Relaxed surfaces of BaRu3O9 (P21/m)

Miller indices refer to the conventional cell with roughly a = 5.7 Å, b = 7.6 Å, c = 8.0 Å, beta = 94.0°. A slab's termination, or an adsorbate's site, needn't be the most stable one. Unless it was free, the lattice is the bulk crystal's, which may come from another functional.

A (001) slab (8 Ba, 72 O and 24 Ru atoms, net moment 0.1 μB), relaxed in r2SCAN:
104
Lattice="5.6741 0 0 0 7.5349 0 0 0 46.6302" pbc="T T F"
O 2.602 0.345 7.975
O 2.629 3.341 7.977
Ba 4.821 5.669 8.722
O 1.828 5.603 9.04
Ru 2.092 3.754 9.549
Ru 2.124 0.185 9.609
O 0.312 0.169 9.901
O 0.29 3.568 9.872
O 2.33 1.89 10.212
O 3.461 4.219 10.599
O 3.489 7.061 10.592
O 5.452 5.628 11.541
Ru 5.088 0.061 11.728
O 4.727 1.876 11.674
Ru 5.095 3.764 11.721
O 1.029 0.269 12.598
O 1.021 3.457 12.591
O 4.008 4.064 13.216
O 4.006 7.226 13.221
Ru 2.268 0.038 13.996
O 2.701 1.88 14.029
Ru 2.263 3.751 13.994
O 1.922 5.642 13.971
Ba 5.036 5.652 15.21
O 0.824 0.245 15.307
O 0.825 3.521 15.303
O 3.151 3.913 15.715
O 3.151 7.389 15.717
Ba 4.624 1.884 16.266
O 1.595 5.651 16.946
Ru 1.71 3.785 17.06
Ru 1.709 7.517 17.06
O 1.795 1.884 17.152
O 5.597 3.853 17.747
O 5.595 7.45 17.748
O 2.953 3.846 18.44
O 2.951 7.457 18.442
O 4.612 1.884 19.291
Ru 4.554 3.797 19.425
Ru 4.553 7.507 19.425
O 4.501 5.652 19.508
O 0.475 3.833 20.389
O 0.475 7.47 20.39
O 3.481 3.607 21.049
O 3.481 0.16 21.05
O 1.511 1.884 21.786
Ru 1.722 3.779 21.776
O 1.954 5.651 21.794
Ru 1.722 7.524 21.776
Ba 4.479 1.884 22.824
O 0.281 3.953 23.112
O 0.281 7.351 23.112
O 2.604 0.185 23.519
O 2.604 3.583 23.518
Ba 4.08 5.652 23.806
O 0.931 1.884 24.837
O 1.374 5.652 24.844
Ru 1.163 0.011 24.854
Ru 1.163 3.757 24.854
O 5.078 3.928 25.58
O 5.078 7.375 25.581
O 2.41 0.065 26.241
O 2.41 3.703 26.241
O 4.058 1.884 27.122
Ru 4.005 0.029 27.205
Ru 4.006 3.739 27.205
O 3.947 5.652 27.339
O 5.607 0.078 28.19
O 5.608 3.69 28.188
O 2.963 0.086 28.884
O 2.964 3.683 28.882
O 1.089 5.652 29.478
Ru 1.175 0.018 29.571
Ru 1.176 3.749 29.57
O 1.289 1.884 29.684
Ba 3.936 5.651 30.365
O 5.408 0.146 30.916
O 5.408 3.622 30.914
O 2.061 4.013 31.323
O 2.06 7.289 31.327
Ba 3.523 1.884 31.42
Ru 0.617 3.806 32.634
O 0.184 5.647 32.601
Ru 0.622 7.518 32.636
O 0.963 1.875 32.659
O 4.551 0.296 33.414
O 4.553 3.458 33.41
O 1.856 4.036 34.032
O 1.864 7.224 34.039
Ru 3.471 3.829 34.902
Ru 3.464 7.532 34.909
O 3.832 5.643 34.956
O 3.107 1.861 35.089
O 5.098 0.452 36.032
O 5.07 3.293 36.038
O 0.555 5.658 36.418
O 2.573 3.937 36.729
O 2.595 7.335 36.758
Ru 0.761 3.952 37.021
Ru 0.792 7.522 37.082
O 1.057 1.835 37.59
Ba 3.738 1.901 37.908
O 0.283 4.113 38.655
O 0.256 7.108 38.653

A (010) slab (8 Ba, 72 O and 24 Ru atoms), relaxed in r2SCAN with the first 34 atoms held:
104
Lattice="5.6741 0 0 1.1157 15.6085 0 0 0 31.1631" pbc="T T F"
O 5.454 0.044 13.698
O 3.103 2.315 13.698
Ba 5.737 3.354 13.698
O 3.679 5.361 13.698
O 6.012 7.848 13.698
O 3.66 10.119 13.698
Ba 6.295 11.158 13.698
O 4.237 13.166 13.698
O 1.1 1.615 15.435
O 1.954 4.096 15.369
O 2.133 6.808 15.385
O 1.658 9.419 15.435
O 2.512 11.9 15.369
O 2.691 14.612 15.385
Ru 0 0 15.582
Ru 2.846 2.364 15.606
Ru 3.386 5.44 15.557
Ru 0.558 7.804 15.582
Ru 3.404 10.168 15.606
Ru 3.944 13.245 15.557
O 5.132 6.189 15.728
O 5.689 13.994 15.728
O 4.099 0.996 15.778
O 4.278 3.709 15.794
O 4.657 8.8 15.778
O 4.836 11.513 15.794
O 2.553 2.443 17.465
Ba 0.495 4.451 17.465
O 3.129 5.489 17.465
O 0.778 7.76 17.465
O 3.111 10.247 17.465
Ba 1.053 12.255 17.465
O 3.687 13.293 17.465
O 1.336 15.564 17.465
O 2.087 14.284 7.459
O 1.757 1.516 7.553
O 4.592 0.83 7.724
O 4.241 3.609 7.882
Ru 0.628 0.197 8.162
Ru 3.436 2.16 8.295
O 4.175 7.978 8.314
O 5.876 10.19 8.805
Ru 4.902 8.967 9.493
Ba 0.529 4.874 9.635
Ba 1.176 12.553 9.625
O 2.523 2.43 9.838
O 0.565 7.654 9.892
O 3.348 10.005 9.863
O 1.303 15.418 9.87
O 3.279 5.498 9.969
O 3.805 13.317 9.971
O 4.653 8.715 11.396
O 4.334 3.645 11.528
O 4.105 0.952 11.574
O 4.853 11.479 11.567
Ru 3.468 5.37 11.743
O 5.273 6.084 11.734
O 5.807 13.916 11.671
Ru 2.861 2.333 11.806
Ru 3.359 10.236 11.814
Ru 4.004 13.26 11.75
O 1.119 1.587 11.882
O 1.964 4.085 11.868
Ru 0.682 7.697 11.895
O 1.659 9.367 11.872
O 2.475 11.92 11.862
Ru 1.146 15.586 11.884
O 2.242 6.783 11.998
O 2.763 14.624 12.024
O 4.585 8.789 19.139
O 3.99 1.021 19.165
Ru 5.549 0.107 19.267
O 4.268 3.719 19.295
O 5.113 6.216 19.282
Ru 6.201 7.826 19.279
O 4.873 11.493 19.301
Ru 3.988 13.177 19.349
O 5.688 14.046 19.292
O 0.959 1.72 19.43
Ru 2.763 2.434 19.42
Ru 3.371 5.471 19.357
Ru 3.343 10.152 19.412
O 1.541 9.496 19.492
O 1.898 4.16 19.635
O 2.127 6.852 19.588
O 2.494 11.933 19.595
O 2.693 14.696 19.768
O 2.953 2.306 21.194
O 3.542 10.095 21.192
O 5.667 0.15 21.271
O 3.708 5.373 21.325
O 6.045 7.993 21.294
O 3.998 13.409 21.3
Ba 5.704 2.932 21.528
Ba 6.171 10.856 21.538
Ru 2.442 14.444 21.671
O 1.468 13.221 22.357
Ru 2.795 5.645 22.868
O 3.168 15.43 22.853
Ru 5.605 7.606 23.002
O 1.987 4.196 23.28
O 1.642 6.976 23.44
O 4.475 6.287 23.611
O 5.26 9.128 23.703

A (111) slab (12 Ba, 108 O and 36 Ru atoms), relaxed in r2SCAN with the first 58 atoms held:
156
Lattice="9.4324 0 0 -1.9347 18.5137 0 0 0 27.6677" pbc="T T F"
O 2.162 0.157 11.721
O 5.911 9.414 11.721
Ru 2.941 1.944 11.923
Ru 6.69 11.201 11.923
O 6.313 4.619 12.034
O 0.629 13.876 12.034
O 6.742 0.625 12.138
O 3.72 3.731 12.125
O 1.058 9.882 12.138
O 7.469 12.988 12.125
Ru 4.998 7.977 12.581
Ru -0.686 17.234 12.581
O 4.287 6.167 12.918
O -1.397 15.424 12.918
Ba 1.735 6.518 13.028
Ba 5.483 15.775 13.028
O 4.314 1.277 13.05
O 8.694 5.621 13.055
O 8.063 10.534 13.05
O 3.011 14.878 13.055
Ru 7.683 3.933 13.201
Ru 1.999 13.19 13.201
O 6.659 7.435 13.284
O 0.976 16.692 13.284
O 1.837 2.171 13.42
O 5.586 11.427 13.42
Ru 5.951 0.725 13.834
O -0.277 8.1 13.781
Ru 0.267 9.982 13.834
O 3.471 17.357 13.781
O 6.496 2.607 13.887
O 0.812 11.864 13.887
O 4.381 8.536 14.248
O -1.302 17.793 14.248
O 8.992 3.272 14.384
O 3.308 12.529 14.384
Ru 7.968 6.774 14.467
Ru 2.284 16.031 14.467
O 7.588 0.173 14.617
Ba 4.484 4.189 14.64
O 6.957 5.086 14.612
O 1.905 9.43 14.617
Ba -1.2 13.446 14.64
O 1.273 14.343 14.612
O 1.931 4.54 14.75
O 5.68 13.796 14.75
Ru 1.221 2.73 15.086
Ru 4.969 11.987 15.086
O 5.16 0.825 15.53
O 2.498 6.976 15.543
O -0.523 10.082 15.53
O 6.247 16.233 15.543
O -0.094 6.088 15.634
O 3.655 15.345 15.634
Ru 3.277 8.763 15.745
Ru 7.026 18.02 15.745
O 0.307 1.293 15.946
O 4.056 10.55 15.946
O 4.508 1.731 7.488
O 1.498 6.414 7.792
O -0.572 11.287 7.788
O 5.245 15.669 7.76
O 4.471 11.93 8.39
O 0.728 2.776 8.462
O 7.755 8.382 8.564
Ru 4.853 0.91 8.92
O 2.091 17.845 8.93
Ru -0.895 9.872 9.012
Ru 0.474 12.26 8.976
Ba 1.408 0.131 9.145
Ba 5.097 9.296 9.104
O 2.122 12.909 9.226
O 6.587 0.745 9.259
O 7.78 3.782 9.325
O 2.817 8.151 9.313
O 0.937 10.293 9.329
Ru 1.743 6.475 9.437
Ru 5.54 15.721 9.399
O 6.636 17.328 9.355
O 5.126 4.848 9.647
O -0.52 13.6 9.627
Ru -0.116 3.261 9.912
O 0.44 5.141 9.945
O 4.206 14.355 9.886
Ru 3.877 12.474 9.961
O 8.877 1.32 10.181
O 4.103 1.67 10.343
O 3.289 10.573 10.341
O 7.681 10.736 10.302
O 0.788 7.678 10.523
O 6.679 14.88 10.502
O 2.871 5.726 10.603
Ba 7.769 6.404 10.647
O 4.613 16.852 10.58
Ru 2.073 9.283 10.726
Ba 2.16 15.781 10.738
Ru 5.799 18.509 10.707
O 1.708 2.612 10.784
O 5.449 11.977 10.796
O 5.289 7.04 10.907
O -0.365 16.254 10.876
Ru 4.649 5.107 11.27
Ru -1.009 14.413 11.297
O 8.677 3.348 11.741
O 2.951 12.682 11.734
O 7.007 17.753 11.935
O 3.216 8.451 11.96
O 3.003 2.256 15.709
O 6.708 11.466 15.734
O 6.973 7.363 15.929
O 1.333 16.539 15.935
Ru 1.57 5.6 16.398
Ru 5.292 14.808 16.371
O 0.93 3.667 16.761
O 4.649 12.967 16.791
Ru 4.146 1.423 16.942
O 4.504 8.101 16.889
Ba 2.125 13.44 16.93
O -1.165 17.243 16.87
Ba 7.882 4.295 17.016
Ru 7.918 10.713 16.962
O 5.431 3.027 17.142
O 3.347 4.979 17.066
O -0.329 12.369 17.088
O 7.037 14.342 17.166
O 2.928 0.136 17.329
O 2.101 9.043 17.312
O 6.037 18.485 17.366
O 6.779 9.385 17.493
O 5.782 5.564 17.713
Ru 0.407 16.747 17.706
Ru 6.346 7.441 17.755
O 0.078 14.865 17.781
O 1.092 5.862 18.02
O 4.803 15.621 18.04
Ru 4.479 4.231 18.228
O 5.282 0.412 18.338
O 7.879 6.917 18.345
O 7.08 11.893 18.313
Ru -1.256 13.5 18.269
O 3.405 2.557 18.356
O -0.368 9.967 18.415
O 2.16 16.311 18.443
Ba 4.813 10.571 18.523
Ba 1.123 1.414 18.566
Ru 7.114 0.833 18.658
Ru 1.367 9.798 18.746
O 2.197 11.375 18.739
Ru 3.808 16.961 18.693
O 7.898 2.323 19.104
O 5.495 7.924 19.201
O -0.188 17.291 19.277
O 4.732 4.293 19.873
O -0.962 13.553 19.907
O 4.854 17.933 19.882
O 1.721 8.97 20.172

A (20-1) slab (8 Ba, 72 O and 24 Ru atoms), relaxed in r2SCAN:
104
Lattice="7.5349 0 0 0 16.2605 0 0 0 27.091" pbc="T T F"
O 5.483 1.511 7.554
O 1.841 7.492 8.332
O 7.423 5.625 8.398
O 3.78 5.601 8.469
Ru 0.009 7.434 8.848
Ru 3.646 7.423 8.865
O 5.6 7.595 8.909
Ru 5.587 1.724 9.227
Ba 5.582 13.946 9.311
O 6.943 3.067 9.364
O 3.924 11.941 9.435
O 7.272 11.944 9.426
O 0.147 9.211 9.508
O 3.518 9.2 9.516
O 4.227 0.364 9.643
O 6.963 0.545 9.72
O 4.215 2.889 9.683
Ba 1.827 13.425 9.957
O 1.842 4.39 10.078
Ru 7.49 4.644 10.087
Ru 3.797 4.661 10.183
O 5.615 5.132 10.32
O 0.265 6.635 10.503
O 3.412 6.658 10.54
O 5.598 10.215 10.72
Ru 3.75 10.626 10.704
Ru 7.451 10.628 10.694
O 1.83 10.907 10.797
O 1.828 16.178 11.025
O 3.908 14.455 11.103
O 7.279 14.476 11.088
Ru 3.699 0.104 11.49
Ru 7.523 0.113 11.523
Ba 5.609 7.498 11.768
O 5.593 0.283 11.895
O 7.429 4.456 12.016
O 3.792 4.483 12.056
O 3.995 11.959 12.09
O 7.196 11.965 12.081
O 0.217 1.793 12.314
O 3.44 1.773 12.323
O 3.756 9.413 12.371
O 7.446 9.416 12.363
Ba 1.822 6.222 12.618
O 1.828 13.381 12.666
Ru 3.75 13.569 12.927
Ru 7.44 13.568 12.919
O 5.598 13.89 13.134
O 0.23 15.486 13.24
O 3.432 15.478 13.24
O 5.601 2.885 13.436
Ru 7.437 3.215 13.519
Ru 3.67 3.171 13.565
O 1.833 3.502 13.648
O 3.997 7.16 13.844
O 7.199 7.169 13.844
O 1.831 8.757 13.95
Ru 3.673 9.079 14.165
Ru 7.517 9.078 14.157
O 5.596 9.265 14.418
Ba 5.589 0.165 14.465
O 3.679 13.231 14.721
O 7.523 13.234 14.713
O 3.984 4.593 14.769
O 7.207 4.613 14.761
O 0.025 1.904 15.028
O 0.227 10.688 14.994
O 3.429 10.682 15.003
O 3.661 1.93 15.068
O 1.825 6.103 15.189
Ba 1.842 15.149 15.316
Ru 3.756 6.273 15.561
Ru 7.466 6.283 15.593
O 0.14 8.192 15.981
O 3.512 8.171 15.996
O 5.595 6.469 16.059
O 5.598 11.739 16.287
Ru 3.684 12.018 16.39
Ru 7.517 12.021 16.379
O 1.831 12.432 16.364
O 7.179 15.989 16.544
O 4.032 16.011 16.581
O 1.847 1.254 16.764
Ru 0.029 1.725 16.9
Ru 3.722 1.742 16.997
O 5.609 1.997 17.006
Ba 5.595 9.222 17.126
O 0.447 3.498 17.401
O 3.196 5.841 17.364
O 0.46 6.023 17.441
O 0.157 10.706 17.649
O 3.915 13.436 17.576
O 7.285 13.447 17.568
O 3.175 3.319 17.72
O 3.504 10.703 17.658
Ba 1.814 8.7 17.772
Ru 1.819 4.662 17.857
O 1.832 15.052 18.175
Ru 3.776 15.213 18.235
Ru 7.413 15.224 18.219
O 0.013 0.785 18.615
O 3.656 0.761 18.686
O 5.608 15.155 18.751
O 1.716 4.876 19.53

A (110) slab (12 Ba, 108 O and 36 Ru atoms), relaxed in r2SCAN with the first 64 atoms held:
156
Lattice="9.4324 0 0 0.6711 15.6339 0 0 0 29.0129" pbc="T T F"
O 1.569 7.331 11.948
O 1.905 15.148 11.948
O 5.977 1.871 12.046
Ba 1.399 4.014 11.985
O 6.313 9.688 12.046
Ba 1.735 11.831 11.985
O 4.046 6.371 12.062
O 4.381 14.188 12.062
O 8.238 0.528 12.425
O 8.359 3.244 12.448
O 8.574 8.345 12.425
O 8.694 11.061 12.448
O 3.385 1.141 12.56
O 3.72 8.958 12.56
Ru 7.632 4.941 13.115
Ru 7.968 12.758 13.115
Ru 2.941 7.3 13.257
Ru 3.277 15.117 13.257
Ru 7.347 1.843 13.4
Ru 7.683 9.66 13.4
O 2.162 5.643 13.955
O 2.498 13.46 13.955
O 6.621 3.539 14.067
O 6.742 6.255 14.089
O 6.957 11.356 14.067
O 7.077 14.072 14.089
O 1.502 0.413 14.452
Ba 4.148 2.77 14.53
O 1.596 3.13 14.455
O 9.003 4.912 14.468
O 1.837 8.23 14.452
Ba 4.484 10.587 14.53
O 1.931 10.947 14.455
O 9.338 12.729 14.468
O 6.16 1.021 14.646
O 4.314 7.27 14.567
O 6.496 8.838 14.646
O 4.649 15.087 14.567
O 8.656 1.845 14.754
O 8.992 9.661 14.754
Ru 1.249 4.81 15.407
Ru 1.585 12.627 15.407
Ru 5.951 7.171 15.52
Ru 6.287 14.988 15.52
Ru 0.885 1.715 15.633
Ru 1.221 9.532 15.633
O 2.91 4.68 16.286
O 3.246 12.497 16.286
O 5.406 5.503 16.394
O 5.742 13.32 16.394
Ba 7.418 3.755 16.51
O 7.588 7.072 16.473
Ba 7.754 11.572 16.51
O 7.924 14.889 16.473
O 2.564 1.613 16.572
O 0.538 3.395 16.585
O 0.632 6.112 16.588
O 2.899 9.43 16.572
O 0.874 11.212 16.585
O 0.968 13.929 16.588
O 4.825 0.27 16.951
O 4.945 2.986 16.973
O 5.16 8.087 16.951
O 5.281 10.803 16.973
O 2.001 5.47 7.019
O 2.338 13.29 7.019
O 6.061 0.1 7.442
O 6.396 7.917 7.442
O 1.427 1.322 7.47
O 1.765 9.139 7.47
Ru 1.695 5.348 8.651
Ru 2.031 13.166 8.651
Ru 1.37 1.95 9.009
Ru 1.707 9.768 9.009
O 0.662 3.784 9.056
Ru 6.207 7.479 9.057
O 0.998 11.602 9.055
Ru 6.543 15.296 9.057
O 5.56 5.801 9.284
O 5.896 13.618 9.284
O 0.698 6.681 9.411
O 1.033 14.5 9.411
O 4.567 0.567 9.898
O 5.023 3.354 9.936
Ba 7.554 3.37 9.929
O 4.902 8.384 9.898
O 5.358 11.171 9.936
Ba 7.89 11.188 9.929
O 2.92 5.095 9.983
O 7.675 7.75 10.005
O 3.255 12.913 9.983
O 8.01 15.567 10.005
O 9.392 1.466 10.147
O 9.728 9.283 10.146
O 2.609 2.199 10.295
O 2.945 10.017 10.295
Ru 4.664 5.025 10.903
Ru 4.999 12.842 10.903
Ru 9.4 7.473 11.067
Ru 9.735 15.29 11.067
Ru 4.326 2.006 11.175
Ru 4.661 9.823 11.175
O 6.36 4.955 11.665
O 8.791 5.724 11.689
O 6.696 12.773 11.665
O 9.127 13.541 11.689
O 3.963 3.693 12.102
O 4.299 11.51 12.102
O 9.409 0.938 17.145
O 9.744 8.755 17.145
Ru 4.278 4.651 17.611
Ru 4.614 12.468 17.611
Ru 8.906 7.14 17.72
Ru 9.241 14.957 17.72
Ru 3.873 1.559 17.928
Ru 4.209 9.376 17.928
O 3.44 6.26 18.354
O 3.775 14.077 18.354
O 8.238 5.362 18.609
O 8.573 13.18 18.61
O 3.333 3.286 18.705
O 3.668 11.103 18.705
O 7.325 0.223 18.815
O 7.66 8.04 18.815
O 7.691 2.87 19.028
O 5.564 4.792 18.968
O 8.026 10.687 19.028
O 5.899 12.609 18.968
O 2.656 0.793 19.091
O 2.991 8.609 19.09
Ba 0.86 2.728 19.168
Ba 1.195 10.545 19.168
O 0.657 7.343 19.344
O 0.993 15.16 19.344
O 5.089 1.436 19.571
Ru 2.333 6.754 19.648
O 5.424 9.253 19.571
Ru 2.668 14.571 19.648
Ru 6.821 1.591 19.994
O 1.853 5.041 20.005
Ru 7.156 9.407 19.994
O 2.188 12.858 20.005
Ru 7.377 4.718 20.087
Ru 7.713 12.535 20.087
O 6.388 3.223 20.979
O 8.836 4.365 20.968
O 6.724 11.039 20.979
O 9.172 12.182 20.968
Ba 4.168 4.393 21.136
O 6.578 5.811 21.147
Ba 4.503 12.21 21.136
O 6.913 13.626 21.149
O 3.12 6.958 21.183
O 3.456 14.775 21.183
O 7.612 0.966 21.336
O 7.947 8.782 21.336

A (011) slab (8 Ba, 72 O and 24 Ru atoms), relaxed in r2SCAN with the first 40 atoms held:
104
Lattice="5.6741 0 0 1.1157 21.6962 0 0 0 27.2109" pbc="T T F"
O 4.574 6.587 11.645
O 5.132 17.435 11.645
Ru 2.288 1.337 11.715
Ru 2.846 12.185 11.715
O 5.454 9.191 11.954
O 6.012 20.039 11.954
O 0.543 0.679 12.112
O 1.1 11.527 12.112
Ru 2.828 6.167 12.289
Ru 3.386 17.015 12.289
O 3.541 0.472 12.789
O 4.099 11.32 12.789
O 1.995 2.685 12.998
O 2.553 13.533 12.998
O 3.72 4.756 13.321
Ru 5.674 10.467 13.339
O 4.278 15.604 13.321
Ru 6.232 21.315 13.339
O 1.396 5.33 13.358
O 1.954 16.178 13.358
O 3.121 7.402 13.681
O 3.679 18.25 13.681
O 1.575 9.614 13.89
O 2.133 20.463 13.89
Ru 2.288 3.919 14.39
Ru 2.846 14.768 14.39
O 4.574 9.407 14.567
O 5.132 20.255 14.567
O 5.336 0.896 14.725
O 5.894 11.744 14.725
O 0.543 3.5 15.034
Ru 2.828 8.75 14.964
O 1.1 14.348 15.034
Ru 3.386 19.598 14.964
Ba 5.179 5.957 15.076
Ba 5.737 16.805 15.076
O 3.541 2.816 15.217
O 4.099 13.664 15.217
O 2.545 5.21 15.797
O 3.103 16.058 15.797
O 3.17 10.165 7.702
O 3.728 21.013 7.702
O 2.048 3.314 8.112
O 2.605 14.162 8.112
Ba 5.217 1.001 9.147
O 4.53 4.082 9.133
Ba 5.775 11.849 9.147
O 5.088 14.93 9.133
Ru 2.811 9.496 9.247
Ru 3.369 20.344 9.247
O 6.003 6.929 9.303
O 6.561 17.777 9.303
Ru 2.889 3.598 9.559
O 1.044 9.427 9.604
Ru 3.447 14.446 9.559
O 1.602 20.275 9.604
O 3.839 8.181 9.762
O 4.397 19.029 9.763
O 2.852 0.018 10.289
O 1.373 2.328 10.332
O 3.41 10.866 10.289
O 1.931 13.176 10.332
Ru 5.649 7.825 10.695
Ru 6.207 18.673 10.695
O 3.75 2.37 10.786
O 2.418 4.919 10.768
O 4.308 13.218 10.786
O 2.976 15.767 10.768
O 1.654 7.396 11.506
O 2.212 18.245 11.506
Ba 5.622 4.021 11.679
Ba 6.18 14.869 11.679
Ru 5.122 2.217 15.935
O 1.343 7.73 15.854
Ru 5.68 13.065 15.935
O 1.901 18.578 15.854
O 3.731 7.721 16.425
O 2.386 10.167 16.358
O 4.289 18.569 16.424
O 2.943 21.015 16.359
O 4.117 0.882 17.092
O 1.078 1.879 17.076
O 4.675 11.73 17.093
O 1.636 12.728 17.076
Ru 2.295 6.655 17.18
Ru 2.853 17.503 17.18
Ru 2.336 0.686 17.444
Ru 2.894 11.534 17.443
O 4.671 3.41 17.525
Ba 5.663 9.232 17.458
O 5.229 14.258 17.525
Ba 6.22 20.081 17.458
O 0.576 5.676 17.612
O 1.133 16.524 17.613
O 3.547 5.791 18.486
O 1.906 7.843 18.458
O 4.105 16.639 18.486
O 2.464 18.692 18.457
Ru 5.022 4.783 18.597
Ru 5.579 15.631 18.597
O 2.154 0.087 19.026
O 2.711 10.935 19.026
O 5.45 4.356 20.161
O 6.007 15.204 20.161

A (10-1) slab (12 Ba, 108 O and 36 Ru atoms), relaxed in r2SCAN:
156
Lattice="7.5349 0 0 0 18.6636 0 0 0 31.1698" pbc="T T F"
O 4.192 5.349 8.111
O 7.11 5.349 8.111
O 4.192 14.68 8.111
O 7.11 14.68 8.111
Ba 5.651 3.073 8.856
Ba 5.651 12.404 8.856
O 1.884 5.879 9.508
O 1.884 15.21 9.508
Ru 0.038 5.735 9.741
Ru 3.729 5.735 9.741
Ru 0.038 15.067 9.741
Ru 3.729 15.067 9.741
O 0.23 3.728 9.97
O 3.537 3.728 9.97
O 0.23 13.059 9.97
O 3.537 13.059 9.97
O 3.842 7.571 10.056
O 7.461 7.571 10.056
O 3.842 16.903 10.056
O 7.461 16.903 10.056
O 5.651 5.598 10.217
O 5.651 14.93 10.217
O 5.651 0.202 10.422
O 5.651 9.534 10.422
O 1.884 9.151 10.964
Ru 3.788 9.212 10.997
Ru 7.515 9.212 10.997
O 1.884 18.483 10.964
Ru 3.788 18.544 10.997
Ru 7.514 18.544 10.997
O 5.651 3.493 11.625
O 5.651 12.825 11.625
O 3.771 1.591 11.68
O 7.531 1.591 11.68
O 0.239 5.372 11.692
O 3.529 5.372 11.692
O 3.771 10.923 11.68
O 7.531 10.923 11.68
O 0.239 14.704 11.692
O 3.529 14.704 11.692
Ru 0.039 3.447 11.892
Ru 3.728 3.447 11.892
Ru 0.039 12.779 11.892
Ru 3.728 12.779 11.892
O 1.884 3.347 12.214
O 1.884 12.678 12.214
O 4.134 8.469 12.641
O 7.168 8.469 12.641
O 4.134 17.801 12.641
O 7.168 17.801 12.641
Ba 5.651 6.098 12.947
Ba 5.651 15.43 12.947
O 4.043 3.863 13.781
O 7.259 3.863 13.781
Ba 1.884 5.694 13.779
O 4.043 13.195 13.781
O 7.259 13.195 13.781
Ba 1.884 15.026 13.779
O 1.884 8.598 14.154
O 1.884 17.93 14.154
Ru 0.02 8.916 14.532
Ru 3.747 8.916 14.532
Ru 0.021 18.248 14.532
Ru 3.747 18.248 14.532
O 3.992 6.961 14.747
O 7.31 6.961 14.747
O 3.992 16.293 14.747
O 7.31 16.293 14.747
O 0.273 1.413 14.796
O 3.494 1.413 14.796
O 5.651 9.138 14.755
O 0.273 10.744 14.796
O 3.494 10.744 14.796
O 5.651 18.47 14.755
O 1.884 3.507 15.414
O 1.884 12.839 15.414
Ru 0 3.111 15.585
Ru 3.767 3.111 15.585
Ru 0 12.443 15.585
Ru 3.767 12.443 15.585
O 5.651 2.715 15.756
O 5.651 12.047 15.756
O 4.041 4.809 16.373
O 7.261 4.809 16.373
O 1.884 6.416 16.415
O 0.225 8.592 16.423
O 3.542 8.592 16.423
O 4.041 14.141 16.373
O 7.261 14.141 16.373
O 1.884 15.748 16.415
O 0.225 17.924 16.423
O 3.542 17.924 16.423
Ru 3.788 6.637 16.638
Ru 7.514 6.637 16.638
Ru 3.788 15.969 16.638
Ru 7.515 15.969 16.638
O 5.651 6.955 17.016
O 5.651 16.287 17.016
Ba 5.651 0.528 17.39
O 0.276 2.359 17.389
O 3.492 2.359 17.389
Ba 5.651 9.86 17.39
O 0.276 11.691 17.389
O 3.492 11.691 17.389
Ba 1.884 0.124 18.223
Ba 1.884 9.456 18.223
O 0.367 7.084 18.529
O 3.401 7.084 18.529
O 0.367 16.416 18.529
O 3.401 16.416 18.529
O 5.651 2.875 18.956
O 5.651 12.207 18.956
Ru 3.807 2.775 19.278
Ru 7.496 2.775 19.278
Ru 3.807 12.107 19.278
Ru 7.496 12.106 19.278
O 4.006 0.85 19.478
O 7.296 0.85 19.478
O 1.884 2.729 19.545
O 0.004 4.631 19.49
O 3.764 4.631 19.49
O 4.006 10.182 19.478
O 7.296 10.182 19.478
O 1.884 12.061 19.545
O 0.004 13.963 19.49
O 3.764 13.963 19.49
Ru 0.02 6.342 20.173
Ru 3.747 6.342 20.173
O 5.651 6.402 20.206
Ru 0.02 15.673 20.173
Ru 3.747 15.673 20.173
O 5.651 15.734 20.206
O 1.884 6.02 20.747
O 1.884 15.351 20.747
O 1.884 0.624 20.953
O 1.884 9.956 20.953
O 0.074 7.983 21.114
O 3.693 7.982 21.114
O 0.074 17.314 21.114
O 3.693 17.314 21.114
O 3.998 2.494 21.2
O 7.304 2.494 21.2
O 3.998 11.826 21.2
O 7.304 11.826 21.2
Ru 3.806 0.487 21.429
Ru 7.497 0.487 21.429
Ru 3.806 9.818 21.429
Ru 7.497 9.818 21.429
O 5.651 0.343 21.661
O 5.651 9.675 21.661
Ba 1.884 3.149 22.314
Ba 1.884 12.481 22.314
O 0.425 0.873 23.059
O 3.343 0.873 23.059
O 0.425 10.205 23.059
O 3.343 10.205 23.059
